Relaxed point defects in W3O8Zn3 (P63mc)

Each is one defect in a periodic cell, named by the atoms that it adds and removes. Nearby atoms may have rearranged, and its site needn't be the most stable one. Unless it was free, the lattice is the bulk crystal's, which may come from another functional.

Zn in place of one W atom (O96W35Zn37, charge -2), loosely relaxed in r2SCAN:
168
Lattice="8.6333 4.9844 0 0 9.9688 0 0 0 25.4891" pbc="T T T"
Zn 8.562 8.345 0.318
Zn 2.929 8.454 0.471
Zn 5.647 13.16 0.477
O 1.415 2.501 1.188
O 0.062 5.013 1.359
O 2.886 4.982 1.429
O 5.742 4.963 1.356
O 7.196 7.4 1.357
O 1.446 7.491 1.358
O 4.347 7.458 1.375
O 5.935 9.86 1.398
O 7.222 12.435 1.377
O 8.632 14.941 1.431
O 4.22 2.471 1.541
O 2.84 10.053 1.538
W 1.563 1.031 2.525
W 2.76 3.108 2.524
W 1.302 5.942 2.561
W 4.5 5.882 2.578
W 7.009 5.864 2.561
W 0.029 8.108 2.579
W 5.79 8.056 2.585
Zn 4.452 10.715 2.605
W 7.424 10.886 2.586
O 7.196 9.131 3.64
O 1.519 4.228 3.705
O 4.187 4.212 3.73
O 8.603 6.53 3.704
O 2.896 6.555 3.692
O 1.319 9.213 3.732
O 7.276 14.144 3.691
O 4.547 9.06 3.783
O 5.936 11.46 3.787
O 2.909 11.605 3.845
O 5.772 6.582 4.012
O 0.061 6.654 4.012
Zn 2.905 8.362 4.534
Zn 5.716 13.233 4.533
Zn 0.019 3.306 4.602
Zn 2.908 4.968 5.301
Zn 0.022 9.939 5.301
Zn 5.751 9.967 5.274
O 2.874 3.272 6.404
O 1.426 5.804 6.393
O 4.355 5.826 6.401
O 7.188 5.815 6.394
O 0.001 8.254 6.399
O 5.778 8.269 6.412
O 1.474 10.812 6.405
O 4.292 10.804 6.392
O 7.232 10.784 6.414
O 0.017 3.303 6.544
O 2.889 8.294 6.516
O 5.763 13.273 6.516
W 0.014 5.157 7.625
W 5.768 5.156 7.609
W 1.286 7.363 7.606
W 4.49 7.374 7.631
W 7.042 7.363 7.622
W 2.888 10.141 7.615
W 7.362 12.347 7.631
W 4.162 12.352 7.613
W 1.608 2.383 7.65
O 0.005 1.698 8.692
O 1.4 4.112 8.69
O 4.375 4.113 8.671
O 2.884 6.693 8.672
O 1.496 9.089 8.67
O 4.274 9.099 8.676
O 7.26 9.089 8.695
O 5.757 11.675 8.677
O 7.148 14.077 8.67
O 0.035 6.624 9.107
O 5.783 6.612 9.106
O 2.914 11.599 9.111
Zn 2.902 4.97 9.679
Zn 0.016 9.93 9.677
Zn 5.774 9.948 9.679
Zn 0.555 6.391 10.897
Zn 6.309 6.383 10.895
Zn 3.434 11.37 10.9
Zn 8.454 5.032 12.191
Zn 2.703 5.09 12.197
Zn 5.579 10.077 12.195
Zn 2.862 1.68 13.093
Zn 5.741 6.665 13.09
Zn 8.618 11.649 13.091
O 1.41 2.512 14.111
O 4.312 2.517 14.143
O 5.737 4.987 14.137
O 1.435 7.5 14.143
O 4.287 7.497 14.107
O 7.19 7.501 14.143
O 2.858 9.97 14.137
O 8.614 9.971 14.137
O 7.165 12.482 14.108
O 2.858 5.002 14.218
O 8.612 5 14.216
O 5.737 9.989 14.216
W 1.247 4.062 15.334
W 4.484 4.065 15.341
W 7.003 4.062 15.335
W 2.868 6.866 15.335
W 8.622 6.867 15.335
W 1.605 9.049 15.34
W 4.128 9.047 15.333
W 7.361 9.049 15.34
W 5.745 11.854 15.336
O 1.332 0.792 16.465
O 2.865 3.441 16.459
O 1.523 5.773 16.466
O 4.21 5.775 16.469
O 7.279 5.774 16.465
O 5.745 8.424 16.459
O 4.403 10.759 16.467
O 7.089 10.76 16.465
O 8.62 13.41 16.462
O 5.747 3.335 16.775
O 2.87 8.32 16.772
O 8.625 8.319 16.773
Zn 2.867 1.672 17.351
Zn 5.746 6.655 17.354
Zn 8.624 11.64 17.354
Zn 2.872 4.999 18.112
Zn 8.622 4.989 18.112
Zn 5.743 9.982 18.109
O 7.22 9.128 19.14
O 1.403 4.139 19.153
O 4.345 4.146 19.154
O 7.153 4.142 19.17
O 2.872 6.695 19.169
O 8.632 6.691 19.154
O 1.464 9.123 19.153
O 4.276 9.123 19.161
O 5.753 11.68 19.162
O 2.869 1.672 19.287
O 5.742 6.653 19.291
O 8.625 11.646 19.291
W 1.273 2.592 20.4
W 4.471 2.597 20.385
W 5.744 4.809 20.398
W 1.59 7.581 20.397
W 4.15 7.577 20.409
W 7.351 7.58 20.375
W 2.868 9.791 20.385
W 8.627 9.789 20.376
W 7.029 12.562 20.41
O 1.476 0.862 21.427
O 2.873 3.28 21.426
O 1.389 5.844 21.429
O 4.352 5.848 21.437
O 7.147 5.853 21.428
O 5.756 8.267 21.424
O 4.263 10.836 21.433
O 7.234 10.826 21.425
O 8.628 13.253 21.438
O 5.727 3.339 21.882
O 2.852 8.333 21.881
O 8.605 8.329 21.859
Zn 2.862 4.99 22.495
Zn 8.62 5.004 22.495
Zn 5.73 9.988 22.492
Zn 8.003 8.669 23.624
Zn 5.226 3.385 23.716
Zn 2.529 8.735 23.712
Zn 3.024 4.838 24.956
Zn 0.178 9.939 24.958
Zn 5.934 9.865 24.952

Zn in place of one W atom (O96W35Zn37, charge -1, atomic moments summing to 0.9 μB), loosely relaxed in r2SCAN:
168
Lattice="8.6333 4.9844 0 0 9.9688 0 0 0 25.4891" pbc="T T T"
Zn 8.564 8.342 0.323
Zn 2.927 8.448 0.468
Zn 5.65 13.167 0.467
O 1.401 2.507 1.254
O 0.061 5.012 1.363
O 2.891 4.981 1.433
O 5.739 4.963 1.36
O 7.195 7.401 1.362
O 1.443 7.494 1.362
O 4.343 7.463 1.38
O 5.924 9.866 1.403
O 0.004 9.952 1.434
O 7.214 12.436 1.381
O 4.213 2.493 1.556
O 2.818 10.048 1.557
W 1.551 0.999 2.536
W 2.782 3.133 2.536
W 1.301 5.945 2.559
W 4.502 5.891 2.581
W 7.009 5.862 2.559
W 0.022 8.102 2.582
W 5.789 8.06 2.586
Zn 4.45 10.718 2.618
W 7.421 10.887 2.587
O 7.197 9.131 3.639
O 1.529 4.221 3.698
O 4.191 4.212 3.732
O 8.615 6.526 3.698
O 2.894 6.551 3.694
O 1.321 9.209 3.734
O 7.279 14.148 3.694
O 4.542 9.066 3.783
O 5.926 11.464 3.784
O 2.879 11.623 3.849
O 5.776 6.584 4.012
O 0.058 6.651 4.012
Zn 2.909 8.353 4.546
Zn 5.727 13.236 4.545
Zn 0.015 3.309 4.605
Zn 2.912 4.975 5.318
Zn 0.02 9.935 5.318
Zn 5.749 9.969 5.285
O 2.876 3.273 6.4
O 1.425 5.808 6.39
O 4.361 5.831 6.4
O 7.186 5.819 6.391
O 0.001 8.251 6.399
O 5.777 8.27 6.411
O 1.475 10.815 6.401
O 4.289 10.808 6.389
O 7.232 10.79 6.411
O 0.017 3.306 6.537
O 2.888 8.296 6.518
O 5.764 13.276 6.518
W 1.607 2.388 7.648
W 0.015 5.158 7.621
W 5.772 5.158 7.61
W 1.288 7.363 7.609
W 4.49 7.378 7.634
W 7.044 7.367 7.62
W 2.889 10.143 7.615
W 4.163 12.353 7.614
W 7.36 12.351 7.633
O 0.007 1.703 8.684
O 1.401 4.116 8.684
O 4.377 4.116 8.668
O 2.885 6.694 8.67
O 1.496 9.092 8.667
O 4.273 9.102 8.676
O 7.26 9.093 8.688
O 5.757 11.675 8.675
O 7.15 14.081 8.671
O 0.034 6.622 9.105
O 5.787 6.615 9.106
O 2.914 11.601 9.109
Zn 2.903 4.971 9.67
Zn 0.02 9.942 9.669
Zn 5.776 9.95 9.671
Zn 0.537 6.34 10.891
Zn 6.297 6.339 10.891
Zn 3.423 11.318 10.893
Zn 2.711 5.086 12.188
Zn 8.461 5.077 12.191
Zn 5.578 10.07 12.193
Zn 2.866 1.673 13.09
Zn 5.747 6.657 13.09
Zn 8.623 11.641 13.09
O 1.416 2.512 14.119
O 4.311 2.515 14.149
O 5.74 4.988 14.149
O 1.433 7.498 14.15
O 4.294 7.496 14.117
O 7.19 7.498 14.149
O 2.862 9.972 14.149
O 8.616 9.972 14.149
O 7.171 12.48 14.118
O 2.861 5.001 14.217
O 8.616 5 14.218
O 5.737 9.985 14.218
W 1.251 4.061 15.333
W 4.483 4.064 15.34
W 7.006 4.06 15.333
W 2.869 6.864 15.333
W 8.625 6.863 15.335
W 1.605 9.048 15.34
W 4.129 9.045 15.333
W 7.361 9.048 15.34
W 5.747 11.849 15.334
O 1.337 0.791 16.457
O 2.865 3.441 16.458
O 1.523 5.773 16.461
O 4.212 5.775 16.46
O 7.278 5.772 16.461
O 5.742 8.424 16.458
O 4.401 10.756 16.462
O 7.091 10.761 16.458
O 8.621 13.411 16.461
O 5.748 3.333 16.772
O 2.871 8.318 16.772
O 8.626 8.317 16.771
Zn 2.868 1.671 17.355
Zn 5.747 6.654 17.357
Zn 8.625 11.639 17.357
Zn 2.87 5 18.125
Zn 8.62 4.99 18.125
Zn 5.74 9.983 18.122
O 4.344 4.147 19.149
O 1.464 9.127 19.15
O 7.22 9.13 19.136
O 1.4 4.14 19.152
O 7.149 4.141 19.165
O 2.871 6.699 19.163
O 8.631 6.695 19.151
O 4.273 9.125 19.158
O 5.751 11.683 19.158
O 2.868 1.673 19.286
O 5.741 6.654 19.288
O 8.624 11.647 19.288
W 1.273 2.593 20.398
W 4.471 2.6 20.382
W 5.742 4.809 20.394
W 1.589 7.584 20.392
W 4.149 7.579 20.404
W 7.349 7.583 20.372
W 2.866 9.792 20.383
W 8.623 9.791 20.373
W 7.028 12.562 20.406
O 1.476 0.864 21.425
O 2.874 3.283 21.424
O 1.386 5.847 21.422
O 4.35 5.849 21.431
O 7.145 5.853 21.421
O 5.754 8.269 21.421
O 4.263 10.837 21.429
O 7.232 10.827 21.422
O 8.627 13.255 21.431
O 5.728 3.34 21.878
O 2.854 8.331 21.876
O 8.603 8.331 21.858
Zn 2.859 4.994 22.48
Zn 8.619 5.004 22.482
Zn 5.731 9.988 22.483
Zn 8.009 8.665 23.623
Zn 5.238 3.38 23.705
Zn 2.57 8.712 23.706
Zn 3 4.851 24.943
Zn 0.178 9.931 24.946
Zn 5.95 9.857 24.952

Zn in place of one O atom (O95W36Zn37, charge +2), loosely relaxed in r2SCAN:
168
Lattice="8.6333 4.9844 0 0 9.9688 0 0 0 25.4891" pbc="T T T"
Zn 0.057 3.287 0.319
Zn 2.894 8.359 0.32
Zn 5.718 13.246 0.32
O 1.483 2.464 1.444
O 0.019 4.966 1.4
O 5.764 4.967 1.392
O 1.457 7.474 1.393
O 4.326 7.478 1.369
O 7.216 7.465 1.401
O 7.195 12.449 1.37
O 2.891 4.952 1.464
O 0.032 9.968 1.464
O 2.887 10.011 1.46
O 5.759 9.966 1.469
O 4.282 12.428 1.46
W 1.27 5.915 2.567
W 4.502 5.914 2.559
W 7.023 5.906 2.566
W 0.005 8.091 2.561
W 5.765 8.093 2.564
W 7.386 10.896 2.565
W 2.884 3.136 2.651
W 1.602 10.884 2.65
W 4.167 10.883 2.654
O -0.001 1.532 3.747
O 1.547 4.215 3.745
O 4.225 4.212 3.747
O 2.889 6.518 3.705
O 1.339 9.184 3.747
O 4.43 9.181 3.74
O 7.096 9.192 3.714
O 5.774 11.505 3.743
O 7.307 14.171 3.703
O 0.008 6.643 4
O 5.758 6.636 3.996
Zn 2.888 8.254 4.593
Zn 8.606 8.322 4.592
Zn 5.805 13.307 4.593
Zn 2.884 11.628 4.951
Zn 2.892 5.051 5.352
Zn 5.827 9.932 5.353
Zn 8.584 14.913 5.35
O 2.885 3.217 6.278
O 1.536 10.852 6.279
O 4.235 10.851 6.267
O 1.413 5.836 6.391
O 4.361 5.841 6.403
O 7.166 5.833 6.391
O 0.004 8.263 6.404
O 5.764 8.264 6.403
O 7.24 10.82 6.404
O 0.015 3.317 6.532
O 2.892 8.304 6.533
O 5.768 13.287 6.533
W 0.005 5.168 7.62
W 5.773 5.17 7.621
W 1.292 7.375 7.62
W 4.485 7.376 7.641
W 7.04 7.385 7.621
W 7.368 12.372 7.641
W 1.588 2.409 7.668
W 2.888 10.128 7.652
W 4.187 12.378 7.652
O 0.036 1.671 8.629
O 1.452 4.123 8.627
O 4.317 4.122 8.627
O 1.47 9.159 8.628
O 4.303 9.16 8.626
O 5.732 11.636 8.626
O 2.884 6.72 8.68
O 7.27 9.098 8.679
O 7.136 14.087 8.681
O 0.031 6.632 9.101
O 5.786 6.632 9.102
O 2.906 11.617 9.115
Zn 2.889 4.996 9.765
Zn 5.794 9.949 9.767
Zn 8.632 14.941 9.766
Zn 0.487 6.368 10.928
Zn 6.241 6.365 10.929
Zn 3.364 11.35 10.936
Zn 2.705 5.084 12.229
Zn 8.47 5.078 12.231
Zn 5.593 10.063 12.229
Zn 2.86 1.672 13.134
Zn 5.736 6.658 13.13
Zn 8.614 11.644 13.13
O 1.403 2.513 14.1
O 4.318 2.513 14.132
O 5.74 4.976 14.132
O 1.44 7.496 14.132
O 4.281 7.497 14.1
O 7.195 7.497 14.131
O 2.862 9.958 14.132
O 8.617 9.96 14.131
O 7.16 12.483 14.1
O 2.858 4.995 14.193
O 8.614 4.996 14.196
O 5.738 9.981 14.195
W 1.248 4.057 15.327
W 4.483 4.058 15.331
W 7.004 4.057 15.328
W 2.867 6.856 15.327
W 8.623 6.861 15.328
W 1.603 9.044 15.331
W 4.13 9.042 15.326
W 7.361 9.043 15.331
W 5.746 11.845 15.328
O 1.339 0.789 16.436
O 2.865 3.433 16.436
O 1.523 5.767 16.446
O 4.215 5.771 16.439
O 7.279 5.767 16.446
O 5.744 8.417 16.438
O 4.401 10.752 16.444
O 7.093 10.756 16.438
O 8.62 13.402 16.439
O 5.747 3.329 16.764
O 2.87 8.313 16.76
O 8.625 8.313 16.763
Zn 2.867 1.668 17.34
Zn 5.745 6.652 17.34
Zn 8.623 11.636 17.34
Zn 2.871 4.991 18.099
Zn 8.625 4.989 18.099
Zn 5.748 9.974 18.097
O 0.006 1.704 19.131
O 1.408 4.131 19.132
O 4.346 4.136 19.122
O 7.159 4.133 19.134
O 2.88 6.69 19.133
O 1.471 9.124 19.121
O 4.284 9.118 19.133
O 7.226 9.123 19.119
O 5.759 11.672 19.133
O 2.874 1.666 19.267
O 5.748 6.65 19.266
O 8.628 11.638 19.266
W 7.355 7.574 20.347
W 8.632 9.785 20.348
W 1.28 2.586 20.375
W 4.477 2.588 20.351
W 5.75 4.8 20.353
W 1.598 7.576 20.352
W 4.155 7.572 20.374
W 2.877 9.785 20.352
W 7.032 12.556 20.375
O 2.883 3.264 21.411
O 1.387 5.847 21.4
O 4.366 5.843 21.403
O 7.142 5.848 21.399
O 0.003 8.254 21.403
O 5.76 8.251 21.402
O 1.494 10.828 21.411
O 4.264 10.832 21.415
O 7.247 10.827 21.402
O 5.729 3.34 21.843
O 2.851 8.324 21.843
O 8.608 8.325 21.837
Zn 2.862 4.995 22.377
Zn 8.616 4.996 22.376
Zn 5.75 9.973 22.375
Zn 5.172 3.535 23.613
Zn 8.136 8.594 23.623
Zn 2.387 8.688 23.614
Zn 3.042 4.838 24.887
Zn 0.184 9.921 24.886
Zn 5.935 9.867 24.887

Zn in place of one O atom (O95W36Zn37, charge -2), loosely relaxed in r2SCAN:
168
Lattice="8.6333 4.9844 0 0 9.9688 0 0 0 25.4891" pbc="T T T"
Zn 0.019 3.202 0.35
Zn 2.894 8.187 0.348
Zn 5.773 13.17 0.348
O 1.48 2.368 1.366
O 0.034 4.882 1.4
O 5.785 4.875 1.405
O 7.209 7.347 1.396
O 1.457 7.354 1.405
O 4.352 7.352 1.366
O 2.909 9.861 1.407
O 4.336 12.333 1.404
O 7.233 12.342 1.368
O 2.911 4.873 1.473
O 0.028 9.858 1.473
O 5.785 9.854 1.47
W 2.9 3.003 2.592
W 1.288 5.805 2.602
W 4.521 5.808 2.596
W 7.037 5.805 2.604
W 0.021 7.99 2.594
W 5.776 7.982 2.591
W 1.64 10.79 2.595
W 4.164 10.787 2.603
W 7.395 10.792 2.591
O 0.025 1.444 3.704
O 1.556 4.09 3.71
O 4.251 4.092 3.726
O 2.905 6.43 3.719
O 1.372 9.075 3.728
O 4.432 9.071 3.72
O 7.129 9.073 3.708
O 5.782 11.414 3.715
O 7.311 14.059 3.723
O 0.018 6.535 4.03
O 5.775 6.539 4.036
O 2.896 11.522 4.032
Zn 0.027 3.204 4.615
Zn 5.785 13.175 4.648
Zn 2.904 8.189 4.653
Zn 2.938 4.86 5.401
Zn 0.051 9.8 5.409
Zn 5.778 9.838 5.385
O 2.909 3.154 6.426
O 1.449 5.707 6.417
O 4.394 5.704 6.441
O 7.2 5.683 6.41
O 0.034 8.11 6.449
O 5.802 8.141 6.412
O 1.505 10.681 6.43
O 4.31 10.683 6.417
O 7.266 10.668 6.411
O 0.062 3.175 6.538
O 2.904 8.176 6.579
O 5.793 13.145 6.573
W 0.05 5.026 7.631
W 7.077 7.236 7.64
W 1.64 2.259 7.657
W 5.809 5.04 7.677
W 1.315 7.234 7.696
W 4.54 7.251 7.673
W 2.915 10.018 7.671
W 4.187 12.23 7.659
W 7.394 12.205 7.684
O 0.016 1.629 8.708
O 1.379 3.983 8.714
O 4.39 3.994 8.687
O 2.929 6.555 8.686
O 1.507 8.978 8.689
O 4.331 9.002 8.692
O 5.775 11.507 8.691
O 7.201 13.947 8.688
O 5.815 6.492 9.123
Zn 6.237 9.568 9.147
O 2.928 11.489 9.149
O 0.047 6.466 9.156
Zn 2.936 4.88 9.749
Zn 0.016 9.817 9.771
Zn 3.822 11.154 10.877
Zn 8.233 10.266 11.002
Zn 7.038 8.007 11.151
Zn 0.944 2.87 11.325
Zn 8.616 5.413 12.147
Zn 5.714 10.08 12.05
Zn 2.47 4.951 12.168
Zn 2.725 1.845 12.896
Zn 5.758 6.873 12.892
Zn 8.546 11.712 12.912
O 4.222 2.644 14.05
O 5.673 5.154 14.018
O 1.344 7.63 14.037
O 4.241 7.623 14.032
O 7.124 12.618 14.036
O 2.792 10.134 14.055
O 1.37 2.642 14.189
O 2.757 5.117 14.17
O 8.564 5.182 14.182
O 7.118 7.618 14.203
O 5.704 10.107 14.197
O 8.565 10.128 14.195
W 4.418 4.208 15.227
W 6.931 4.218 15.222
W 2.791 7.008 15.228
W 1.541 9.188 15.241
W 4.061 9.183 15.233
W 5.68 11.993 15.23
W 7.294 9.191 15.347
W 1.182 4.201 15.359
W 8.562 7.007 15.363
O 4.145 5.918 16.363
O 4.338 10.896 16.378
O 6.995 10.922 16.446
O 8.549 13.55 16.372
O 1.276 0.889 16.457
O 2.84 3.596 16.451
O 1.488 5.933 16.455
O 7.208 5.877 16.453
O 5.646 8.58 16.45
O 5.681 3.49 16.657
O 2.801 8.45 16.668
O 8.553 8.465 16.801
Zn 2.825 1.799 17.278
Zn 5.655 6.784 17.277
Zn 8.557 11.802 17.278
Zn 2.819 5.115 18.018
Zn 8.567 5.099 18.017
Zn 5.685 10.1 18.017
O 1.357 4.259 19.13
O 4.29 4.265 19.113
O 7.111 4.252 19.125
O 2.829 6.803 19.121
O 8.58 6.799 19.124
O 1.407 9.24 19.114
O 4.229 9.245 19.126
O 7.16 9.248 19.119
O 5.698 11.788 19.12
O 2.818 1.785 19.244
O 5.693 6.77 19.243
O 8.573 11.755 19.244
W 4.421 2.709 20.336
W 5.698 4.92 20.341
W 1.544 7.69 20.337
W 7.301 7.693 20.335
W 2.818 9.905 20.342
W 8.574 9.903 20.341
W 1.221 2.705 20.358
W 4.101 7.69 20.359
W 6.977 12.672 20.359
O 1.431 0.977 21.396
O 2.826 3.384 21.395
O 1.339 5.963 21.402
O 4.31 5.961 21.397
O 7.094 5.963 21.4
O 5.703 8.368 21.396
O 4.215 10.949 21.402
O 7.187 10.946 21.397
O 8.582 13.352 21.397
O 5.678 3.457 21.83
O 2.8 8.441 21.832
O 8.556 8.44 21.831
Zn 2.822 5.098 22.412
Zn 8.577 5.098 22.413
Zn 5.698 10.082 22.412
Zn 5.198 3.572 23.647
Zn 2.317 8.564 23.648
Zn 8.077 8.559 23.648
Zn 3.062 4.883 24.937
Zn 0.18 9.867 24.94
Zn 5.937 9.864 24.935

Zn in place of one O atom (O95W36Zn37, charge -4, atomic moments summing to 1.9 μB), loosely relaxed in r2SCAN:
168
Lattice="8.6333 4.9844 0 0 9.9688 0 0 0 25.4891" pbc="T T T"
Zn 0.177 3.266 0.245
Zn 5.891 12.947 0.219
Zn 3.051 8.3 0.274
O 1.606 2.393 1.364
O 0.175 4.923 1.4
O 5.929 4.869 1.378
O 3.039 4.988 1.415
O 1.588 7.449 1.39
O 4.503 7.42 1.358
O 7.398 7.373 1.387
O 3.03 9.923 1.403
O 0.142 9.872 1.457
O 5.968 9.9 1.499
O 7.338 12.401 1.457
O 4.511 12.396 1.551
W 4.672 5.844 2.543
W 2.993 3.08 2.59
W 7.17 5.817 2.564
W 1.431 5.88 2.573
W 0.171 8.03 2.603
W 5.946 8.013 2.554
W 1.75 10.824 2.609
W 4.304 10.788 2.634
W 7.552 10.826 2.608
O 0.157 1.462 3.738
O 1.688 4.196 3.734
O 4.369 4.18 3.74
O 3.059 6.478 3.696
O 4.617 9.068 3.727
O 7.275 9.103 3.728
O 1.502 9.131 3.76
O 5.944 11.408 3.792
O 7.452 14.107 3.754
O 0.191 6.579 4.039
O 5.921 6.563 3.994
Zn 0.167 3.257 4.598
Zn 3.062 8.208 4.593
Zn 5.909 13.225 4.603
Zn 3.059 11.585 4.854
Zn 3.054 4.95 5.335
Zn 0.11 9.857 5.357
Zn 5.964 9.873 5.35
O 1.705 10.794 6.228
O 3.052 3.136 6.284
O 4.391 10.793 6.261
O 1.565 5.748 6.401
O 7.316 5.74 6.421
O 4.511 5.753 6.429
O 0.135 8.184 6.426
O 5.92 8.188 6.415
O 7.383 10.731 6.446
O 0.161 3.244 6.546
O 3.046 8.222 6.533
O 5.905 13.202 6.575
W 1.433 7.294 7.627
W 7.191 7.3 7.64
W 3.04 10.082 7.622
W 1.76 2.309 7.658
W 0.168 5.087 7.656
W 5.911 5.089 7.663
W 4.639 7.31 7.659
W 4.31 12.275 7.69
W 7.512 12.28 7.684
O 1.624 9.045 8.639
O 0.159 1.613 8.66
O 1.567 4.049 8.665
O 4.495 4.061 8.706
O 3.033 6.632 8.662
O 4.435 9.042 8.66
O 7.399 9.024 8.704
O 5.91 11.579 8.706
O 7.305 14.014 8.709
O 0.212 6.553 9.144
O 5.942 6.561 9.139
O 3.005 11.494 9.152
Zn 3.019 4.928 9.743
Zn 0.168 9.885 9.735
Zn 5.888 9.88 9.757
Zn 0.951 6.312 10.951
Zn 6.602 6.38 10.959
Zn 2.725 10.519 10.96
Zn 0.074 0.278 12.16
Zn 2.606 4.615 12.165
Zn 5.335 9.882 12.158
Zn 2.693 2.062 12.83
Zn 5.558 6.786 12.982
Zn 8.48 11.693 12.972
O 7.019 12.561 14.037
O 4.141 2.586 14.128
O 5.563 5.083 14.085
O 1.268 7.602 14.117
O 4.134 7.6 14.082
O 7.042 7.59 14.114
O 2.713 10.114 14.14
O 8.47 10.068 14.14
O 1.283 2.586 14.172
O 2.7 5.066 14.226
O 8.493 5.112 14.175
O 5.578 10.058 14.196
W 1.091 4.154 15.335
W 4.33 4.151 15.301
W 6.854 4.15 15.259
W 2.706 6.965 15.296
W 8.455 6.96 15.328
W 7.202 9.131 15.321
W 1.462 9.159 15.3
W 3.964 9.151 15.3
W 5.605 11.934 15.278
O 7.108 5.846 16.423
O 4.062 5.865 16.419
O 5.583 8.524 16.449
O 4.256 10.857 16.448
O 6.929 10.855 16.432
O 8.453 13.506 16.41
O 1.163 0.874 16.476
O 2.724 3.54 16.475
O 1.376 5.871 16.457
O 5.622 3.421 16.712
O 2.709 8.414 16.738
O 8.45 8.411 16.768
Zn 5.583 6.746 17.312
Zn 8.459 11.745 17.309
Zn 2.712 1.757 17.35
Zn 2.718 5.053 18.084
Zn 8.482 5.065 18.076
Zn 5.577 10.069 18.082
O 1.256 4.19 19.143
O 4.186 4.203 19.146
O 7.004 4.207 19.134
O 2.72 6.772 19.104
O 1.32 9.219 19.146
O 4.116 9.217 19.15
O 7.063 9.185 19.107
O 5.604 6.716 19.248
O 8.492 6.753 19.151
O 8.462 11.718 19.246
O 5.588 11.752 19.16
O 2.723 1.735 19.307
W 1.441 7.654 20.344
W 8.461 9.851 20.34
W 1.118 2.66 20.409
W 4.325 2.669 20.403
W 5.604 4.874 20.365
W 3.994 7.642 20.35
W 7.198 7.641 20.358
W 2.72 9.859 20.415
W 6.885 12.637 20.388
O 1.228 5.918 21.348
O 1.322 0.932 21.443
O 2.721 3.364 21.446
O 4.206 5.923 21.38
O 6.999 5.912 21.41
O 5.597 8.326 21.371
O 4.135 10.894 21.449
O 7.091 10.898 21.379
O 8.482 13.318 21.4
O 5.6 3.431 21.877
O 2.715 8.317 21.859
O 8.425 8.415 21.859
Zn 8.484 5.04 22.498
Zn 2.688 5.088 22.45
Zn 5.638 10.013 22.463
Zn 2.653 7.46 23.631
Zn 5.103 3.919 23.711
Zn 7.798 8.776 23.69
Zn 3.24 5.177 24.882
Zn 0 9.837 24.939
Zn 6.124 10.457 24.89
